Relaxed point defects in AlGaSb2 (I-42d)

Each is one defect in a periodic cell, named by the atoms that it adds and removes. Nearby atoms may have rearranged, and its site needn't be the most stable one. Unless it was free, the lattice is the bulk crystal's, which may come from another functional.

One Sb vacancy (Al12Ga12Sb23, charge +3), relaxed in r2SCAN:
47
Lattice="3.0819 -9.2458 -6.1379 3.0819 9.2458 -6.1379 9.2458 -3.0819 6.1379" pbc="T T T"
Al 6.185 -3.092 -9.256
Ga 9.557 -0.307 -8.88
Al 5.86 3.38 -8.892
Sb 4.578 -4.612 -7.723
Sb 4.601 1.461 -7.656
Sb 7.652 -1.551 -7.634
Ga 6.478 -5.85 -6.457
Al 3.101 -3.04 -6.155
Al 9.264 -3.096 -6.131
Ga 6.182 0.024 -6.088
Ga 12.312 -0.035 -6.095
Al 9.235 3.073 -6.103
Ga 6.138 6.134 -6.104
Sb 13.814 -4.636 -4.564
Sb 4.63 -1.523 -4.609
Sb 10.774 -1.536 -4.589
Sb 7.702 1.544 -4.582
Sb 4.634 4.588 -4.604
Sb 7.706 -4.604 -4.537
Al 9.294 -6.185 -3.091
Ga 12.274 -3.078 -3.084
Ga 6.149 -3.024 -3.084
Al 3.058 0.023 -3.119
Al 9.239 0.003 -3.055
Ga 6.196 3.099 -3.08
Ga 12.307 3.077 -3.085
Al 9.241 6.14 -3.084
Sb 10.756 -10.709 -1.581
Sb 1.595 -1.589 -1.573
Sb 4.65 1.511 -1.578
Sb 7.751 -7.666 -1.493
Sb 4.679 -4.571 -1.508
Sb 10.775 -4.611 -1.537
Sb 7.702 -1.557 -1.535
Sb 10.799 1.549 -1.544
Sb 7.712 4.609 -1.526
Al 12.005 5.854 -0.335
Ga 9.227 -3.094 -0.024
Al 6.202 0.014 -0.01
Al 12.313 -0.007 -0.009
Ga 9.251 3.061 -0.03
Sb 10.775 -7.685 1.475
Sb 7.723 -4.619 1.525
Sb 10.755 -1.558 1.494
Sb 4.63 -1.549 1.48
Sb 7.736 1.541 1.517
Ga 9.267 -0.017 3
